Relaxed surfaces of PtSn3O8 (Pmn21)

Miller indices refer to the conventional cell with roughly a = 3.2 Å, b = 18.7 Å, c = 4.7 Å. A slab's termination, or an adsorbate's site, needn't be the most stable one. Unless it was free, the lattice is the bulk crystal's, which may come from another functional.

A (010) slab (16 O, 2 Pt and 6 Sn atoms), relaxed in r2SCAN+rVV10 with the first 14 atoms held:
24
Lattice="3.1879 0 0 0 4.7048 0 0 0 32.4155" pbc="T T F"
O 0 3.274 11.385
O 1.594 0.922 11.93
Sn 0 0 12.853
O 1.594 3.784 13.777
O 0 1.434 14.318
Sn 1.594 2.352 15.243
O 0 3.264 16.175
O 1.594 0.894 16.687
Sn 0 0.006 17.63
O 1.594 3.875 18.612
O 0 1.625 18.921
Pt 1.594 2.361 19.914
O 0 3.055 20.934
O 1.594 0.703 21.029
O 1.594 0.677 7.014
Sn 0 0.062 8.044
O 1.594 3.658 8.903
O 0 1.376 9.58
Sn 1.594 2.35 10.464
Pt 0 0.027 22.058
O 1.594 4.038 23.087
O 0 1.504 23.366
Sn 1.594 2.442 24.36
O 0 2.952 25.443

A (010) slab (16 O, 2 Pt and 6 Sn atoms), relaxed in r2SCAN+rVV10:
24
Lattice="3.1879 0 0 0 4.7048 0 0 0 32.3823" pbc="T T F"
O 1.594 0.704 6.994
Sn 0 0.09 8.026
O 1.594 3.688 8.886
O 0 1.407 9.56
Sn 1.594 2.379 10.446
O 0 3.306 11.364
O 1.594 0.933 11.902
Sn 0 0.036 12.836
O 1.594 3.899 13.814
O 0 1.652 14.133
Pt 1.594 2.39 15.123
O 0 3.087 16.141
O 1.594 0.734 16.241
Pt 0 0.038 17.26
O 1.594 4.004 18.25
O 0 1.547 18.568
Sn 1.594 2.389 19.547
O 0 3.285 20.48
O 1.594 0.954 21.018
Sn 0 0.027 21.936
O 1.594 3.76 22.822
O 0 1.335 23.497
Sn 1.594 2.443 24.356
O 0 3.057 25.388

A (041) slab (64 O, 8 Pt and 24 Sn atoms), relaxed in r2SCAN+rVV10 with the first 40 atoms held:
96
Lattice="3.1879 0 0 0 26.4933 0 0 0 26.967" pbc="T T F"
O 1.594 16.933 11.537
Sn 1.594 12.441 11.738
Sn 1.594 5.733 11.816
O 1.594 7.783 11.784
Sn 0 9.086 11.773
O 1.594 10.39 11.753
Pt 0 15.722 11.773
O 1.594 1.075 11.867
Sn 0 2.379 11.858
O 1.594 3.683 11.851
Pt 1.594 18.895 11.912
Sn 0 22.172 11.944
O 1.594 23.467 11.899
Sn 1.594 25.518 11.9
O 1.594 14.5 11.96
O 1.594 20.887 12.053
O 0 12.408 13.033
O 0 5.738 13.12
O 0 18.671 13.125
O 0 25.511 13.204
O 0 9.072 13.823
O 0 15.881 13.763
O 0 2.367 13.908
O 0 22.413 14.001
O 1.594 20.275 14.849
Sn 1.594 15.784 15.049
Sn 1.594 9.075 15.127
O 1.594 11.125 15.096
Sn 0 12.428 15.084
O 1.594 13.732 15.065
Pt 0 19.064 15.084
O 1.594 0.315 15.211
Sn 1.594 2.367 15.211
O 1.594 4.417 15.178
Sn 0 5.721 15.17
O 1.594 7.025 15.163
Pt 1.594 22.237 15.224
O 1.594 17.842 15.271
Sn 0 25.514 15.255
O 1.594 24.229 15.365
O 0 2.433 7.182
O 0 9.421 7.154
O 0 22.169 7.258
O 0 15.945 7.397
O 1.594 13.695 8.131
O 1.594 7.099 8.192
O 1.594 4.578 8.311
Sn 1.594 9.254 8.327
O 1.594 20.007 8.328
O 1.594 0.299 8.352
Sn 1.594 2.439 8.355
Sn 1.594 22.152 8.427
O 1.594 24.281 8.402
Sn 0 5.847 8.507
Pt 0 12.537 8.509
Pt 1.594 15.623 8.571
Sn 0 25.541 8.601
O 1.594 11.332 8.734
Sn 0 18.8 8.712
O 1.594 17.554 8.845
O 0 9.034 9.736
O 0 2.403 9.803
O 0 15.328 9.81
O 0 22.134 9.881
O 0 5.754 10.501
O 0 12.585 10.462
O 0 25.522 10.596
O 0 19.118 10.698
O 0 15.764 16.348
O 0 9.067 16.436
O 0 21.859 16.421
O 0 2.324 16.526
O 0 12.434 17.138
O 0 19.221 17.076
O 0 5.664 17.223
O 0 26.003 17.337
O 1.594 23.665 17.752
Sn 0 15.87 18.344
Pt 0 22.587 18.259
Sn 0 9.028 18.433
Sn 0 2.138 18.528
Sn 1.594 19.3 18.508
Pt 1.594 25.446 18.49
O 1.594 10.293 18.644
Sn 1.594 12.454 18.588
O 1.594 14.601 18.59
O 1.594 17.129 18.553
O 1.594 3.415 18.68
Sn 1.594 5.596 18.662
O 1.594 7.759 18.682
O 1.594 21.451 18.721
O 1.594 0.914 19.081
O 0 24.734 19.545
O 0 19.263 19.667
O 0 5.563 19.835
O 0 12.452 19.759

A (031) slab (48 O, 6 Pt and 18 Sn atoms), relaxed in r2SCAN+rVV10 with the first 29 atoms held:
72
Lattice="3.1879 0 0 0 23.3869 0 0 0 26.9105" pbc="T T F"
O 1.594 0.386 11.428
O 0 12.467 11.409
O 1.594 21.305 11.502
Pt 0 22.541 11.49
O 0 9.018 11.712
Pt 1.594 2.276 12.077
O 0 19.083 12.268
O 1.594 4.227 12.499
Sn 0 5.515 12.573
O 0 15.667 12.577
O 1.594 6.803 12.711
Sn 1.594 8.834 13.003
O 0 1.882 13.246
O 1.594 10.868 13.26
Sn 0 12.16 13.437
O 0 22.417 13.483
O 1.594 13.452 13.614
Sn 1.594 15.486 13.869
O 1.594 17.52 14.128
O 0 8.642 14.293
Sn 0 18.812 14.301
O 1.594 20.105 14.467
O 0 5.462 14.643
Sn 1.594 22.138 14.742
Pt 0 1.994 15.241
O 1.594 3.226 15.179
O 0 15.307 15.161
O 1.594 0.758 15.253
O 0 11.857 15.464
O 0 0.382 7.395
O 1.594 18.791 7.608
O 1.594 21.195 7.589
Pt 0 19.968 7.765
O 0 6.176 7.924
Pt 1.594 23.023 8.395
O 1.594 3.851 8.606
O 0 12.842 8.815
Sn 0 2.585 8.856
Sn 1.594 5.938 9.07
O 1.594 1.397 9.156
O 1.594 8.063 9.362
O 0 22.379 9.496
Sn 0 9.262 9.731
O 1.594 10.552 9.67
O 0 19.551 9.727
Sn 1.594 12.645 9.97
O 1.594 14.798 10.2
O 0 5.757 10.516
Sn 0 15.981 10.599
O 1.594 17.298 10.582
O 0 2.707 10.916
Sn 1.594 19.343 10.98
Pt 1.594 5.064 15.854
O 0 21.959 16.055
Sn 0 8.272 16.257
O 0 18.572 16.345
O 1.594 6.996 16.429
O 1.594 9.497 16.63
Sn 1.594 11.631 16.889
O 0 4.764 17.03
Sn 0 15.038 17.143
O 0 1.85 17.219
O 1.594 13.764 17.208
O 1.594 16.271 17.526
Sn 1.594 18.396 17.782
Sn 0 21.808 18.037
O 0 11.473 18.053
O 1.594 20.545 18.119
O 1.594 23.057 18.521
Sn 1.594 1.779 18.58
O 0 18.272 18.948
O 0 2.007 19.749

A (001) slab (48 O, 6 Pt and 18 Sn atoms), relaxed in r2SCAN+rVV10 with the first 24 atoms held:
72
Lattice="3.1879 0 0 0 18.6475 0 0 0 27.8842" pbc="T T F"
O 1.594 7.204 11.845
O 1.594 11.984 11.847
O 1.594 2.369 11.935
O 1.594 16.588 12.038
Sn 0 3.351 12.771
Sn 0 8.128 12.766
Sn 0 12.91 12.765
Pt 0 17.58 12.774
O 1.594 18.6 13.468
O 1.594 4.294 13.659
O 1.594 9.051 13.687
O 1.594 13.841 13.677
O 0 6.663 14.199
O 0 11.443 14.197
O 0 16.278 14.287
O 0 2.06 14.39
Pt 1.594 1.067 15.126
Sn 1.594 5.738 15.117
Sn 1.594 10.519 15.118
Sn 1.594 15.296 15.124
O 0 0.048 15.82
O 0 4.806 16.03
O 0 9.596 16.039
O 0 14.353 16.012
O 1.594 2.62 7.027
O 1.594 7.461 6.969
O 1.594 12.28 6.971
O 1.594 16.715 7.283
Sn 0 3.268 8.035
Sn 0 8.068 8.004
Sn 0 12.875 8.008
Pt 0 17.547 8.133
O 1.594 18.608 8.781
O 1.594 4.406 8.853
O 1.594 9.185 8.858
O 1.594 13.97 8.89
O 0 6.714 9.508
O 0 11.502 9.502
O 0 16.315 9.646
O 0 2.066 9.685
Pt 1.594 1.069 10.421
Sn 1.594 5.742 10.399
Sn 1.594 10.526 10.393
Sn 1.594 15.281 10.431
O 0 0.057 11.122
O 0 4.798 11.302
O 0 9.591 11.309
O 0 14.348 11.303
O 1.594 2.386 16.616
O 1.594 7.202 16.562
O 1.594 11.982 16.572
O 1.594 16.577 16.77
Sn 0 3.329 17.486
Sn 0 8.126 17.485
Sn 0 12.916 17.49
Pt 0 17.593 17.474
O 1.594 0.007 18.099
O 1.594 4.293 18.372
O 1.594 9.097 18.377
O 1.594 13.896 18.375
O 0 6.765 19.001
O 0 11.572 19.02
O 0 2.003 19.057
O 0 16.434 19.076
Pt 1.594 1.007 19.827
Sn 1.594 5.656 19.876
Sn 1.594 10.457 19.877
Sn 1.594 15.281 19.862
O 0 0.309 20.762
O 0 5.073 20.916
O 0 9.852 20.911
O 0 14.661 20.883
